Relaxed structures from a DFT study of a Si dangling bond (backed by two N and one O) near the interface of Si4O5N2 on Si(001)

They can include metastable forms and reference structures, such as a clean host or a free molecule. Learned potentials proposed many of the starting structures, and made any amorphous part.

A reaction's end (H8N23O54Si154, net moment 1 μB), relaxed in r2SCAN:
239
Lattice="11.5491 0 0 0 11.5491 0 -0.5436 -0.5228 28.8671" pbc="T T T"
O 10.919 7.29 0.171
O 0.405 11.338 0.28
O 3.307 11.311 0.307
Si 10.312 11.412 0.506
Si 9.301 3.832 0.569
O 5.16 6.016 0.58
Si 4.575 7.524 0.646
Si 4.947 11.248 0.633
Si 2.197 3.55 0.658
Si 5.196 3.277 0.833
Si 9.477 7.44 1.024
Si 2.278 7.574 1.013
Si 1.851 11.34 1.112
Si 9.562 1.778 1.808
O 5.574 8.07 1.809
Si 5.477 5.231 2.034
Si 1.792 5.513 2.021
Si 9.554 9.577 1.964
Si 5.487 1.449 2.134
Si 1.838 1.815 2.225
Si 9.381 5.5 2.231
Si 5.541 9.654 2.283
Si 1.82 9.412 2.372
Si 7.586 1.711 3.258
Si 11.356 1.846 3.407
Si 11.405 5.547 3.428
Si 7.39 5.594 3.416
Si 7.619 9.643 3.391
Si 3.651 5.55 3.5
Si 11.343 9.443 3.512
Si 3.696 1.714 3.626
Si 3.693 9.551 3.731
Si 7.492 3.638 4.734
Si 7.5 7.598 4.707
Si 7.584 -0.075 4.818
Si 11.354 7.487 4.814
Si 11.365 11.435 4.782
Si 3.698 3.676 4.911
Si 11.377 3.69 4.857
Si 3.697 7.501 4.872
Si 3.644 11.433 5.044
Si 9.407 7.52 6.139
Si 1.744 3.672 6.232
Si 5.641 3.663 6.215
Si 9.411 3.689 6.159
Si 1.734 7.522 6.186
Si 5.639 7.544 6.184
Si 1.67 11.419 6.248
Si 5.657 11.415 6.219
Si 9.478 11.43 6.191
Si 9.418 5.616 7.537
Si 1.708 9.461 7.533
Si 5.614 9.471 7.548
Si 9.442 9.467 7.506
Si 1.724 1.768 7.603
Si 5.621 1.756 7.59
Si 9.452 1.782 7.564
Si 1.741 5.615 7.573
Si 5.642 5.614 7.55
Si 3.674 1.742 8.917
Si 7.534 1.748 8.938
Si 11.364 1.768 8.948
Si 3.692 5.622 8.916
Si 7.53 5.618 8.945
Si 11.352 5.618 8.924
Si 3.646 9.483 8.872
Si 7.536 9.48 8.907
Si 11.355 9.475 8.902
Si -0.179 -0.168 10.307
Si 3.652 -0.178 10.282
Si 7.519 -0.171 10.317
Si -0.173 3.68 10.29
Si 3.676 3.664 10.26
Si 7.518 3.669 10.273
Si -0.178 7.575 10.27
Si 3.654 7.583 10.256
Si 7.528 7.572 10.276
Si 1.765 3.645 11.638
Si 9.438 3.626 11.609
Si 5.591 3.671 11.621
Si 5.579 7.649 11.603
Si 9.459 7.597 11.623
Si 1.756 -0.178 11.684
Si 5.558 -0.169 11.655
Si 9.454 -0.161 11.676
Si 1.742 7.55 11.65
Si 9.487 5.598 12.827
Si 5.531 5.68 12.836
Si 5.551 1.747 13.013
Si 1.745 5.579 12.959
Si 1.739 1.743 13.066
Si 9.436 1.749 13.057
Si 1.792 9.455 13.071
Si 5.607 9.516 13.101
Si 9.446 9.489 13.067
Si 7.517 5.743 14.017
Si -0.221 5.433 14.257
Si 3.688 5.661 14.304
Si 7.468 1.713 14.382
Si 3.669 1.802 14.443
Si -0.16 9.412 14.401
Si -0.196 1.697 14.45
Si 3.7 9.458 14.517
Si 7.55 9.625 14.502
Si 7.316 3.845 15.291
Si -0.137 7.36 15.539
Si 7.535 7.534 15.533
Si -0.208 -0.253 15.822
Si 3.725 -0.113 15.825
Si -0.27 3.605 15.839
Si 3.599 3.798 15.752
Si 3.711 7.474 15.855
Si 7.607 -0.029 16.059
Si 9.058 3.843 16.744
Si 5.609 4.441 16.797
Si 9.463 7.079 16.763
Si 5.779 6.789 16.852
Si 1.676 6.868 16.925
Si 1.731 0.171 17.025
H 1.711 1.669 17.068
Si 1.69 4.371 17.062
Si 5.569 -0.047 17.317
N 9.268 5.419 17.413
Si 9.652 -0.053 17.482
O 8.286 2.769 17.808
O 1.375 7.843 18.239
O 5.365 10.119 18.266
N 5.629 1.351 18.442
O 6.022 3.982 18.383
O 6.359 7.017 18.41
N 9.701 7.621 18.437
O 9.415 10.234 18.501
O 10.215 1.101 18.55
Si 6.878 2.61 18.615
O 1.972 3.722 18.566
Si 9.688 5.982 18.936
Si 1.822 -0.057 19.355
Si 9.367 8.934 19.446
O 11.114 5.44 19.472
N 3.538 -0.111 19.648
O 3.42 8.636 19.629
Si 4.41 9.946 19.585
Si 1.787 8.369 19.696
Si 4.522 1.319 19.801
Si 7.206 7.053 19.765
Si 10.847 1.317 20.042
N 1.026 1.485 19.963
Si 1.902 3.035 20.032
O 7.364 2.338 20.133
N 8.453 5.886 20.122
N 7.771 8.633 20.085
N 1.17 9.981 20.061
H 4.911 7.073 20.423
H 5.534 5.555 20.47
N 3.472 2.533 20.583
O 1.351 7.089 20.694
O 7.528 -0.304 20.81
Si 0.428 5.695 20.827
N 5.708 6.522 20.756
O 10.351 9.023 20.784
O 10.591 -0.008 20.929
O 10.122 2.5 20.898
O 5.39 9.654 20.856
O 1.306 4.291 20.989
Si 6.994 9.752 21.111
Si 7.022 1.189 21.245
Si -0.113 10.193 21.194
N 5.343 1.143 21.36
Si 8.997 5.645 21.744
H 5.689 6.582 21.783
N 10.723 5.879 22.032
H 2.861 0.533 22.096
Si 3.855 1.607 22.086
O 8.594 4.157 22.229
Si 9.235 2.67 22.268
O 7.979 1.648 22.465
O 8.029 6.715 22.506
O 7.319 9.305 22.649
O 0.54 10.369 22.676
O 5.663 7.437 23.372
Si 7.267 7.852 23.364
O 10.162 2.458 23.563
O 3.942 2.048 23.652
Si 10.95 6.166 23.725
H 1.13 4.624 23.786
O 10.8 7.748 24.077
Si 1.008 10.897 24.167
N 0.848 5.451 24.299
O 3.243 8.096 24.323
O 2.518 -0.068 24.371
H 7.13 4.303 24.398
O 9.614 5.543 24.428
O 0.057 0.568 24.615
Si 4.713 7.518 24.709
Si 3.584 1.038 24.927
Si 10.486 1.679 24.943
N 7.853 7.75 24.947
N 0.88 9.488 25.122
N 7.105 4.956 25.167
Si 8.384 6.074 25.344
O 4.921 0.268 25.417
O 4.609 6.024 25.358
Si 10.909 8.76 25.354
O 9.793 9.922 25.428
Si 2.201 8.506 25.531
O 9.21 0.927 25.597
N 5.39 8.62 25.827
O 11.005 2.802 25.967
Si 1.346 5.543 25.96
N 7.278 10.555 26.027
O 3.03 1.949 26.139
Si 7.068 8.838 26.066
Si 5.732 5.137 26.175
O 1.808 7.075 26.18
Si 8.906 11.023 26.25
O 2.48 4.467 26.376
O 2.968 9.383 26.634
Si 5.933 -0.079 26.661
O 10.884 7.915 26.724
N 5.097 3.67 26.792
Si 3.401 3.287 27.022
N 0.008 5.256 27.008
N 8.88 6.151 26.956
Si 4.453 9.103 27.181
O 6.492 1.302 27.294
Si -0.39 3.615 27.355
O 6.3 6.048 27.401
Si 10.469 6.512 27.441
O 7.465 8.378 27.571
O 9.234 11.014 27.834
Si 6.08 2.752 27.939
N 5.103 10.536 27.88
Si 7.633 6.788 27.971
O 0.736 2.828 28.186
O 4.36 7.871 28.198
O 9.891 3.588 28.316
O 7.439 3.451 28.462
H 1.223 7.294 28.52
N 3.193 2.987 28.729

A reaction's end (H8N23O54Si154, net moment 1 μB), relaxed in r2SCAN:
239
Lattice="11.5491 0 0 0 11.5491 0 -0.5436 -0.5228 28.8671" pbc="T T T"
O 10.918 7.287 0.167
O 0.398 11.341 0.298
O 3.306 11.316 0.329
Si 10.304 11.411 0.498
Si 2.192 3.546 0.649
Si 9.3 3.833 0.567
O 5.146 6.015 0.59
Si 4.948 11.247 0.634
Si 4.569 7.525 0.659
Si 5.191 3.272 0.826
Si 9.475 7.439 1.011
Si 2.27 7.577 1.015
Si 1.847 11.342 1.121
Si 9.561 1.78 1.809
O 5.554 8.06 1.843
Si 5.47 5.225 2.034
Si 1.79 5.513 2.018
Si 9.553 9.573 1.959
Si 5.485 1.45 2.14
Si 1.836 1.818 2.23
Si 9.381 5.504 2.227
Si 5.536 9.652 2.288
Si 1.817 9.412 2.377
Si 7.585 1.711 3.262
Si 11.352 1.849 3.409
Si 11.404 5.547 3.426
Si 7.389 5.593 3.412
Si 7.618 9.642 3.389
Si 3.647 5.549 3.501
Si 11.338 9.446 3.512
Si 3.694 1.715 3.63
Si 3.688 9.555 3.737
Si 7.496 3.64 4.731
Si 7.497 7.598 4.701
Si 7.582 -0.076 4.816
Si 11.354 7.488 4.809
Si 11.361 11.438 4.779
Si 3.698 3.677 4.912
Si 11.377 3.692 4.857
Si 3.697 7.502 4.87
Si 3.64 11.437 5.048
Si 9.405 7.521 6.132
Si 1.745 3.673 6.232
Si 5.643 3.662 6.212
Si 9.413 3.69 6.159
Si 1.734 7.523 6.181
Si 5.639 7.544 6.18
Si 1.666 11.424 6.247
Si 5.656 11.416 6.217
Si 9.476 11.432 6.189
Si 5.647 5.615 7.548
Si 9.417 5.619 7.536
Si 1.708 9.464 7.528
Si 5.616 9.471 7.546
Si 9.443 9.468 7.504
Si 1.724 1.77 7.604
Si 5.625 1.756 7.588
Si 9.453 1.783 7.565
Si 1.743 5.618 7.572
Si 3.677 1.743 8.914
Si 7.535 1.75 8.937
Si 11.366 1.769 8.947
Si 3.695 5.622 8.91
Si 7.532 5.619 8.945
Si 11.353 5.621 8.919
Si 3.646 9.486 8.864
Si 7.537 9.48 8.904
Si 11.357 9.475 8.896
Si 3.658 7.587 10.247
Si -0.174 -0.169 10.301
Si 3.657 -0.177 10.276
Si 7.523 -0.169 10.313
Si -0.172 3.683 10.283
Si 3.681 3.666 10.254
Si 7.521 3.671 10.271
Si -0.174 7.578 10.264
Si 7.531 7.573 10.274
Si 1.768 3.648 11.631
Si 9.442 3.628 11.604
Si 5.594 3.673 11.621
Si 1.746 7.551 11.648
Si 9.464 7.598 11.619
Si 5.581 7.652 11.601
Si 1.761 -0.178 11.679
Si 5.562 -0.167 11.654
Si 9.459 -0.162 11.671
Si 9.494 5.598 12.821
Si 5.534 5.684 12.835
Si 5.559 1.749 13.012
Si 9.443 1.749 13.05
Si 1.755 5.578 12.955
Si 1.74 1.744 13.057
Si 1.799 9.456 13.071
Si 5.611 9.517 13.1
Si 9.452 9.49 13.061
Si 7.527 5.752 14.006
Si -0.213 5.428 14.244
Si 3.692 5.665 14.301
Si -0.19 1.694 14.443
Si 7.479 1.716 14.375
Si 3.669 1.806 14.433
Si -0.155 9.409 14.394
Si 3.707 9.455 14.516
Si 7.557 9.623 14.493
Si 7.332 3.853 15.274
Si -0.131 7.354 15.525
Si 7.545 7.534 15.529
Si 3.611 3.802 15.744
Si -0.2 -0.256 15.816
Si 3.724 -0.108 15.812
Si -0.265 3.603 15.832
Si 3.728 7.471 15.86
Si 7.612 -0.025 16.051
Si 9.066 3.853 16.742
Si 5.626 4.444 16.788
Si 9.476 7.078 16.769
Si 5.797 6.802 16.881
Si 1.681 6.874 16.925
Si 1.735 0.164 17.023
H 1.716 1.663 17.035
Si 1.702 4.365 17.064
Si 5.569 -0.047 17.306
N 9.287 5.421 17.407
Si 9.657 -0.064 17.486
O 8.303 2.749 17.769
O 1.361 7.836 18.229
O 5.351 10.109 18.211
O 6.05 3.952 18.332
N 5.638 1.342 18.422
O 6.399 7.065 18.38
N 9.758 7.631 18.409
O 10.232 1.097 18.531
O 9.409 10.224 18.483
Si 6.9 2.591 18.599
O 1.978 3.704 18.552
Si 9.7 6.002 18.942
Si 1.831 -0.059 19.359
Si 9.346 8.913 19.435
O 11.136 5.444 19.454
N 3.546 -0.108 19.613
O 3.408 8.653 19.556
Si 4.415 9.938 19.552
Si 1.792 8.37 19.687
Si 4.532 1.316 19.788
Si 7.104 6.988 19.841
N 1.034 1.481 19.95
Si 10.855 1.315 20.033
Si 1.915 3.031 20.031
O 7.409 2.285 20.096
N 8.49 5.904 20.119
N 7.774 8.6 20.055
N 1.169 9.983 20.054
H 4.887 6.796 20.517
N 3.476 2.515 20.574
O 1.356 7.094 20.683
O 7.549 -0.339 20.811
Si 0.438 5.695 20.818
N 5.809 6.494 20.788
O 10.35 9.018 20.765
O 5.393 9.705 20.816
O 10.591 -0.01 20.913
O 10.138 2.5 20.886
O 1.318 4.288 20.976
Si 6.997 9.707 21.079
Si 7.048 1.155 21.226
Si -0.123 10.185 21.182
N 5.365 1.148 21.337
Si 9.004 5.638 21.728
H 5.825 6.187 21.741
N 10.739 5.864 22.031
H 2.896 0.512 22.09
Si 3.879 1.599 22.073
O 8.614 4.149 22.23
Si 9.244 2.664 22.255
H 3.156 9.585 22.258
O 7.996 1.634 22.446
O 8.07 6.683 22.554
O 7.292 9.271 22.628
O 0.513 10.366 22.676
Si 7.234 7.819 23.34
O 5.648 7.415 23.424
O 3.954 2.035 23.645
O 10.172 2.442 23.552
Si 10.954 6.158 23.719
H 1.221 4.696 23.753
O 10.796 7.744 24.07
Si 1.002 10.886 24.161
N 0.857 5.459 24.31
O 2.511 -0.072 24.371
H 7.086 4.353 24.366
O 3.23 8.082 24.361
O 9.639 5.532 24.461
O 0.054 0.555 24.629
Si 4.705 7.508 24.732
Si 3.582 1.032 24.916
Si 10.484 1.67 24.934
N 7.846 7.749 24.938
N 0.875 9.482 25.129
N 7.102 4.955 25.178
Si 8.384 6.082 25.33
Si 10.901 8.753 25.343
O 4.912 0.262 25.427
O 4.59 6.021 25.407
O 9.789 9.918 25.429
O 9.204 0.926 25.596
Si 2.19 8.502 25.558
N 5.381 8.619 25.849
O 10.998 2.791 25.968
Si 1.345 5.545 25.967
N 7.273 10.551 26.032
O 3.03 1.948 26.131
Si 7.064 8.83 26.054
Si 5.732 5.139 26.186
O 1.801 7.074 26.223
Si 8.901 11.02 26.241
O 2.473 4.464 26.393
Si 5.931 -0.084 26.66
O 10.874 7.912 26.72
O 2.954 9.38 26.668
N 5.096 3.665 26.8
Si 3.4 3.281 27.014
N 0.003 5.251 27.012
N 8.87 6.147 26.954
Si 4.449 9.105 27.191
O 6.494 1.295 27.302
Si -0.398 3.61 27.345
O 6.295 6.032 27.431
Si 10.459 6.507 27.43
O 7.462 8.378 27.569
O 9.232 11.016 27.832
Si 6.078 2.745 27.934
N 5.1 10.541 27.892
Si 7.63 6.79 27.962
O 0.721 2.821 28.193
O 4.369 7.887 28.232
O 9.886 3.584 28.317
O 7.429 3.444 28.482
H 1.212 7.301 28.526
N 3.187 2.977 28.729

A reaction's end (H8N23O54Si154, net moment 1 μB), relaxed in HSE06:
239
Lattice="11.5491 0 0 0 11.5491 0 -0.5436 -0.5228 28.8671" pbc="T T T"
O 10.927 7.285 0.166
O 0.403 11.347 0.304
O 3.306 11.312 0.321
Si 10.313 11.417 0.525
Si 9.308 3.827 0.571
O 5.164 6.029 0.597
Si 4.943 11.251 0.636
Si 2.203 3.562 0.664
Si 4.58 7.534 0.667
Si 5.187 3.292 0.835
Si 9.489 7.443 1.018
Si 2.283 7.577 1.037
Si 1.852 11.347 1.125
Si 9.572 1.784 1.825
O 5.578 8.081 1.826
Si 5.477 5.241 2.045
Si 1.803 5.517 2.04
Si 9.563 9.577 1.973
Si 5.486 1.46 2.133
Si 1.849 1.824 2.232
Si 9.389 5.503 2.228
Si 5.543 9.664 2.294
Si 1.823 9.42 2.385
Si 7.588 1.717 3.26
Si 11.366 1.855 3.416
Si 7.399 5.598 3.419
Si 11.409 5.552 3.434
Si 7.625 9.648 3.395
Si 3.657 5.558 3.514
Si 11.346 9.448 3.524
Si 3.704 1.722 3.633
Si 3.697 9.56 3.74
Si 7.498 3.643 4.736
Si 7.506 7.604 4.708
Si 7.59 -0.068 4.82
Si 11.359 7.49 4.819
Si 11.371 11.443 4.786
Si 3.707 3.682 4.919
Si 11.383 3.697 4.864
Si 3.703 7.51 4.88
Si 3.65 11.442 5.051
Si 9.412 7.526 6.14
Si 9.484 -0.111 6.192
Si 1.752 3.68 6.235
Si 5.649 3.669 6.219
Si 9.416 3.695 6.161
Si 1.739 7.528 6.189
Si 5.647 7.551 6.186
Si 5.665 11.422 6.221
Si 1.675 11.427 6.251
Si 9.423 5.622 7.537
Si 1.714 9.469 7.533
Si 5.622 9.478 7.548
Si 9.448 9.474 7.504
Si 1.729 1.776 7.604
Si 5.629 1.762 7.591
Si 9.457 1.789 7.564
Si 1.748 5.623 7.575
Si 5.649 5.622 7.55
Si 3.68 1.748 8.915
Si 7.541 1.754 8.937
Si 11.369 1.775 8.947
Si 3.699 5.63 8.915
Si 7.536 5.627 8.944
Si 11.358 5.626 8.922
Si 3.653 9.491 8.869
Si 7.543 9.488 8.905
Si 11.361 9.483 8.899
Si -0.173 -0.16 10.303
Si 3.658 -0.171 10.28
Si 7.526 -0.164 10.314
Si -0.167 3.688 10.285
Si 3.682 3.672 10.255
Si 7.525 3.677 10.268
Si -0.172 7.584 10.264
Si 3.66 7.592 10.252
Si 7.535 7.58 10.273
Si 5.565 -0.162 11.65
Si 9.444 3.635 11.602
Si 1.771 3.654 11.631
Si 5.598 3.676 11.613
Si 1.748 7.56 11.644
Si 9.466 7.608 11.617
Si 5.585 7.659 11.596
Si 1.761 -0.17 11.679
Si 9.46 -0.153 11.671
Si 9.496 5.607 12.816
Si 5.536 5.687 12.821
Si 5.558 1.755 13.004
Si 9.442 1.758 13.049
Si 1.752 5.589 12.95
Si 1.745 1.753 13.057
Si 1.796 9.463 13.066
Si 5.613 9.524 13.096
Si 9.451 9.498 13.062
Si 7.523 5.752 13.998
Si -0.213 5.445 14.248
Si 3.698 5.667 14.289
Si -0.189 1.709 14.439
Si 7.475 1.721 14.371
Si 3.676 1.811 14.431
Si -0.155 9.421 14.395
Si 3.705 9.464 14.508
Si 7.556 9.635 14.495
Si 7.325 3.856 15.273
Si -0.131 7.369 15.534
Si 7.543 7.537 15.514
Si 3.606 3.807 15.734
Si -0.204 -0.237 15.809
Si 3.726 -0.103 15.811
Si -0.266 3.619 15.825
Si 3.724 7.475 15.836
Si 7.608 -0.017 16.049
Si 9.062 3.854 16.732
Si 5.616 4.449 16.776
Si 5.793 6.795 16.839
Si 9.463 7.078 16.751
Si 1.691 6.872 16.907
Si 1.734 0.196 17.007
H 1.714 1.695 17.034
Si 1.698 4.378 17.045
Si 5.565 -0.032 17.308
N 9.275 5.424 17.41
Si 9.655 -0.04 17.471
O 8.281 2.772 17.781
O 1.409 7.839 18.228
O 5.361 10.139 18.255
N 5.624 1.364 18.425
O 6.022 3.984 18.356
O 6.375 7.027 18.394
N 9.683 7.631 18.421
O 10.215 1.106 18.546
O 9.418 10.241 18.477
Si 6.877 2.615 18.592
O 1.973 3.733 18.55
Si 9.686 5.999 18.932
Si 1.826 -0.039 19.337
Si 9.369 8.95 19.43
O 11.112 5.469 19.471
N 3.539 -0.092 19.634
O 3.433 8.654 19.627
Si 4.414 9.968 19.577
Si 1.803 8.379 19.682
Si 4.521 1.337 19.785
Si 7.218 7.074 19.752
N 1.03 1.5 19.944
Si 10.854 1.322 20.034
Si 1.903 3.05 20.016
N 1.183 9.992 20.038
O 7.367 2.341 20.107
N 8.459 5.908 20.122
N 7.776 8.655 20.078
H 4.919 7.095 20.389
H 5.546 5.581 20.471
N 3.469 2.544 20.571
N 5.714 6.553 20.74
O 1.36 7.107 20.682
O 7.531 -0.29 20.823
Si 0.433 5.717 20.819
O 10.366 9.036 20.755
O 5.396 9.681 20.843
O 10.612 -0.006 20.916
O 10.129 2.491 20.905
O 1.308 4.31 20.969
Si 6.996 9.767 21.108
Si 7.02 1.207 21.23
Si -0.095 10.197 21.175
N 5.343 1.165 21.337
Si 9.006 5.664 21.741
H 5.685 6.63 21.764
N 10.732 5.904 22.028
H 2.867 0.537 22.081
Si 3.856 1.616 22.07
O 8.619 4.171 22.215
Si 9.237 2.677 22.267
O 7.964 1.679 22.451
O 8.029 6.725 22.503
O 7.31 9.306 22.642
O 0.555 10.366 22.659
O 5.662 7.44 23.371
Si 7.261 7.856 23.36
O 3.951 2.046 23.638
O 10.142 2.452 23.574
Si 10.951 6.18 23.724
H 1.137 4.644 23.77
O 10.8 7.756 24.09
Si 1.011 10.897 24.152
N 0.842 5.455 24.297
O 3.25 8.09 24.327
O 2.512 -0.049 24.358
H 7.138 4.307 24.407
O 9.609 5.559 24.413
O 0.045 0.557 24.593
Si 4.721 7.518 24.714
Si 3.589 1.045 24.915
Si 10.485 1.668 24.946
N 7.845 7.758 24.943
N 0.889 9.489 25.113
N 7.114 4.962 25.172
Si 8.386 6.089 25.337
O 4.914 0.262 25.414
O 4.627 6.028 25.363
Si 10.919 8.764 25.366
Si 2.205 8.501 25.529
O 9.795 9.914 25.463
O 9.219 0.916 25.612
N 5.389 8.622 25.834
O 11.018 2.781 25.973
Si 1.345 5.54 25.955
N 7.277 10.559 26.04
O 3.049 1.963 26.126
Si 7.066 8.843 26.068
Si 5.746 5.144 26.181
O 1.808 7.07 26.173
Si 8.907 11.02 26.273
O 2.482 4.469 26.368
O 2.967 9.37 26.638
Si 5.922 -0.08 26.662
O 10.911 7.913 26.73
N 5.103 3.681 26.799
N 8.891 6.169 26.945
Si 3.407 3.297 27.018
N 0.007 5.25 27
Si 4.451 9.101 27.189
O 6.467 1.304 27.295
Si -0.392 3.609 27.353
O 6.317 6.047 27.409
Si 10.48 6.513 27.437
O 7.468 8.381 27.569
Si 6.073 2.753 27.945
N 5.095 10.537 27.883
O 9.228 11.017 27.857
Si 7.649 6.796 27.964
O 0.727 2.843 28.207
O 4.361 7.882 28.22
O 9.879 3.581 28.299
O 7.435 3.428 28.485
H 1.234 7.279 28.539
N 3.191 3.001 28.724

A reaction's end (H8N23O54Si154, net moment 1 μB), relaxed in HSE06:
239
Lattice="11.5491 0 0 0 11.5491 0 -0.5436 -0.5228 28.8671" pbc="T T T"
O 10.945 7.284 0.184
O 0.402 11.345 0.326
O 3.312 11.315 0.338
Si 10.312 11.412 0.527
Si 9.326 3.826 0.579
O 5.154 6.021 0.608
Si 4.952 11.244 0.636
Si 2.219 3.549 0.652
Si 4.578 7.53 0.677
Si 5.208 3.279 0.837
Si 9.499 7.439 1.016
Si 2.279 7.577 1.036
Si 1.856 11.344 1.133
Si 9.573 1.781 1.83
O 5.551 8.063 1.867
Si 5.473 5.233 2.048
Si 1.804 5.512 2.029
Si 9.56 9.572 1.973
Si 5.487 1.45 2.143
Si 1.849 1.824 2.235
Si 9.389 5.505 2.234
Si 5.532 9.656 2.3
Si 1.82 9.416 2.389
Si 7.585 1.715 3.264
Si 11.363 1.856 3.417
Si 7.394 5.6 3.416
Si 11.411 5.55 3.431
Si 7.617 9.645 3.39
Si 3.649 5.556 3.514
Si 11.341 9.45 3.523
Si 3.7 1.72 3.637
Si 3.686 9.562 3.749
Si 7.487 3.645 4.728
Si 7.491 7.605 4.701
Si 7.574 -0.073 4.812
Si 11.351 7.491 4.813
Si 11.359 11.445 4.781
Si 3.692 3.682 4.918
Si 11.374 3.699 4.861
Si 3.689 7.509 4.878
Si 3.631 11.445 5.056
Si 9.4 3.699 6.149
Si 9.396 7.527 6.129
Si 9.465 -0.113 6.178
Si 1.736 3.681 6.235
Si 5.637 3.67 6.212
Si 1.724 7.531 6.188
Si 5.633 7.552 6.182
Si 5.65 11.423 6.216
Si 1.655 11.434 6.252
Si 9.425 1.789 7.542
Si 5.633 5.623 7.547
Si 9.399 5.625 7.528
Si 1.689 9.476 7.531
Si 5.602 9.48 7.544
Si 9.425 9.476 7.495
Si 1.701 1.78 7.607
Si 5.609 1.764 7.584
Si 1.726 5.625 7.574
Si 3.659 1.753 8.905
Si 7.52 1.758 8.926
Si 11.322 1.779 8.926
Si 3.679 5.631 8.905
Si 7.516 5.629 8.94
Si 11.328 5.629 8.912
Si 3.63 9.5 8.858
Si 7.522 9.492 8.898
Si 11.33 9.489 8.891
Si 3.654 3.673 10.245
Si 3.632 7.599 10.233
Si 3.633 -0.162 10.269
Si 7.5 -0.154 10.304
Si 11.326 -0.147 10.285
Si 7.5 3.677 10.258
Si 11.323 3.685 10.264
Si 7.511 7.585 10.265
Si 11.341 7.588 10.251
Si 1.714 -0.151 11.641
Si 5.542 -0.145 11.644
Si 1.716 3.63 11.587
Si 5.575 3.678 11.601
Si 9.404 3.652 11.613
Si 1.712 7.559 11.623
Si 9.436 7.613 11.619
Si 5.555 7.666 11.58
Si 9.42 -0.141 11.677
Si 9.44 5.625 12.839
Si 5.514 5.692 12.797
Si 1.677 5.559 12.886
Si 1.712 1.751 13.043
Si 5.541 1.769 13.011
Si 1.732 9.486 13.015
Si 9.408 1.774 13.057
Si 5.589 9.533 13.074
Si 9.413 9.503 13.062
Si 7.466 5.806 14.028
Si -0.249 5.444 14.239
Si 3.626 5.604 14.18
Si -0.213 1.706 14.432
Si 3.645 1.811 14.423
Si 7.448 1.766 14.394
Si -0.189 9.425 14.385
Si 3.645 9.511 14.423
Si 7.517 9.645 14.498
Si 7.288 3.916 15.303
Si -0.216 7.373 15.52
Si 3.455 7.457 15.546
Si 7.44 7.574 15.575
Si 3.567 3.822 15.715
Si -0.214 -0.239 15.808
Si 3.709 -0.108 15.803
Si -0.296 3.614 15.815
Si 7.599 0 16.046
Si 9.051 3.884 16.746
Si 5.552 4.483 16.803
Si 9.41 7.088 16.794
Si 1.606 6.878 16.887
Si 1.726 0.185 17.009
H 1.708 1.685 16.998
Si 1.667 4.375 17.044
Si 5.861 6.807 17.117
Si 5.564 -0.05 17.305
N 9.363 5.426 17.427
Si 9.654 -0.052 17.49
H 4.706 7.585 17.638
O 8.274 2.769 17.746
O 1.448 7.844 18.212
O 5.369 10.12 18.226
O 5.98 3.918 18.319
N 5.635 1.336 18.408
O 6.911 6.732 18.368
N 9.801 7.647 18.412
O 10.231 1.102 18.539
O 1.98 3.723 18.53
O 9.411 10.231 18.477
Si 6.879 2.593 18.581
Si 9.792 6.018 18.956
Si 1.849 -0.045 19.346
Si 9.383 8.926 19.44
O -0.315 5.481 19.457
N 3.56 -0.097 19.607
O 3.441 8.678 19.601
Si 4.443 9.957 19.573
Si 1.835 8.383 19.678
Si 4.544 1.322 19.779
N 1.053 1.498 19.929
Si 7.269 6.946 19.915
Si 10.878 1.321 20.031
Si 1.94 3.046 20.011
N 1.2 9.995 20.038
O 7.409 2.286 20.07
N 7.819 8.604 20.082
N 8.652 5.907 20.193
H 5.022 6.515 20.182
N 3.495 2.523 20.555
N 5.865 6.515 20.732
O 1.41 7.119 20.686
O 7.572 -0.33 20.83
Si 0.51 5.715 20.833
O 10.396 9.035 20.759
O 5.423 9.735 20.833
O 10.639 -0.003 20.915
O 10.158 2.493 20.897
O 1.379 4.303 20.974
Si 7.025 9.714 21.093
Si 7.06 1.168 21.212
Si -0.075 10.195 21.179
N 5.379 1.159 21.321
H 5.653 6.579 21.711
Si 9.107 5.637 21.793
H 2.909 0.533 22.081
Si 3.898 1.613 22.06
N 10.835 5.87 22.071
Si 9.275 2.655 22.27
O 8.694 4.155 22.286
O 7.998 1.661 22.432
O 8.121 6.697 22.556
O 7.318 9.269 22.64
O 0.569 10.371 22.671
O 5.697 7.408 23.425
Si 7.285 7.821 23.354
O 3.991 2.034 23.635
O 10.195 2.388 23.561
H 1.3 4.724 23.772
Si 11.021 6.165 23.754
O 10.846 7.744 24.11
Si 1.042 10.886 24.163
N 0.909 5.456 24.347
O 2.546 -0.06 24.361
H 7.126 4.375 24.363
O 3.274 8.069 24.363
O 9.683 5.549 24.461
O 0.088 0.538 24.654
Si 4.749 7.497 24.735
Si 3.62 1.039 24.907
Si 10.514 1.649 24.954
N 7.882 7.751 24.951
N 0.923 9.48 25.132
N 7.154 4.954 25.189
Si 8.428 6.087 25.338
O 4.94 0.259 25.431
O 4.646 6.012 25.405
Si 10.951 8.755 25.378
O 9.826 9.904 25.481
O 9.241 0.906 25.623
Si 2.235 8.493 25.558
N 5.415 8.606 25.859
O 11.013 2.784 25.98
Si 1.389 5.545 25.998
N 7.299 10.546 26.049
O 3.077 1.962 26.12
Si 7.095 8.826 26.066
Si 5.782 5.133 26.194
O 1.846 7.075 26.24
Si 8.927 11.009 26.273
O 2.517 4.471 26.419
Si 5.949 -0.091 26.669
O 2.996 9.372 26.664
N 5.137 3.666 26.814
O 10.934 7.911 26.75
Si 3.441 3.282 27.022
N 0.037 5.247 27.029
N 8.916 6.158 26.959
Si 4.481 9.094 27.201
O 6.499 1.286 27.318
Si -0.375 3.606 27.355
O 6.341 6.021 27.443
Si 10.502 6.509 27.45
O 7.491 8.372 27.577
Si 6.102 2.739 27.948
N 5.118 10.533 27.901
O 9.236 11.014 27.865
Si 7.671 6.788 27.963
O 0.744 2.822 28.202
O 9.914 3.582 28.333
O 4.389 7.889 28.253
O 7.457 3.418 28.497
H 1.23 7.294 28.543
N 3.212 2.976 28.731
